Computed properties of Cs2K2OIBr (I4mm)

This crystal was modelled from Cs2Rb2OBr2 (I4/mmm; itself a constructed crystal) by replacing 50% of the Br by I in an ordered pattern, then replacing Rb by K.

How was it computed?
The geometry is from r2SCAN (our DFT code, 500 eV cutoff) under symmetry constraints. Single-point runs followed with G0W0@PBEsol (VASP). Values from PBEsol (our DFT code) follow a separate relaxation.

Computing times, on virtual CPUs of a shared Intel Xeon server
Method | k-points | One run
r2SCAN (our DFT code) | 5×5×5 | 2 min on 1 CPU
PBEsol (our DFT code) | 5×5×5 | 65 s on 1 CPU
r2SCAN+D3(BJ)-ATM (our DFT code) | 5×5×5 | 49 s on 1 CPU
DSH (VASP) | 3×3×3 | not given
HSE06 (VASP) | 3×3×3 | not given
G0W0@PBEsol (VASP) | 3×3×3 | not given
evGW0@PBEsol (VASP) | 3×3×3 | not given
One run is the wall time to compute the 7-atom cell from scratch, at fixed geometry with those k-points, plus any analysis of its bands, orbitals and charges, which differs between methods. One run of DSH (VASP) leaves out the run for its permittivity. Semilocal runs correct the energies, forces and stresses of HSE06 (VASP) for a coarse k-mesh, and a single run's time leaves them out.

The G0W0@PBEsol gap is rough, as its basis and k-mesh aren't fully converged. Spin-orbit coupling is left out of the properties listed below, though the crystal holds I. The formation energy's elemental references include the Br2 molecule and the I2 molecule.

Where are the atoms?
The crystal is tetragonal (I4mm). Its primitive cell in extended XYZ format, in Å:
7
Lattice="0 -5.3994 0 -5.3994 0 0 2.6997 -2.6997 -9.2065" pbc="T T T"
O -2.7 -2.7 -9.199
I -2.7 -2.7 -2.435
Br 0 -5.399 -6.889
K -2.7 -5.399 -9.141
K 0 -2.7 -9.141
Cs -2.7 -2.7 -6.456
Cs 0 -5.399 -2.772

What does the calculation predict?
Method | Band gap (eV) | Formation energy (eV/atom) | Volume per atom (Å³) | Mean static permittivity
r2SCAN | 1.85 | −1.668 | 38.34 | 6.7
G0W0@PBEsol | 2.89 | n/a | n/a | n/a
PBEsol | 1.53 | −1.517 | 37.03 | 7.5

In r2SCAN the gap is direct; the valence edge is mainly O p. The self-consistent evGW0@PBEsol in the program VASP gives a band gap of 3.18 eV. The hybrid DSH in the program VASP disagrees on the band gap, giving 4.56 eV.

What is known of its stability?
At 0 K, r2SCAN finds no imaginary vibration at the zone centre.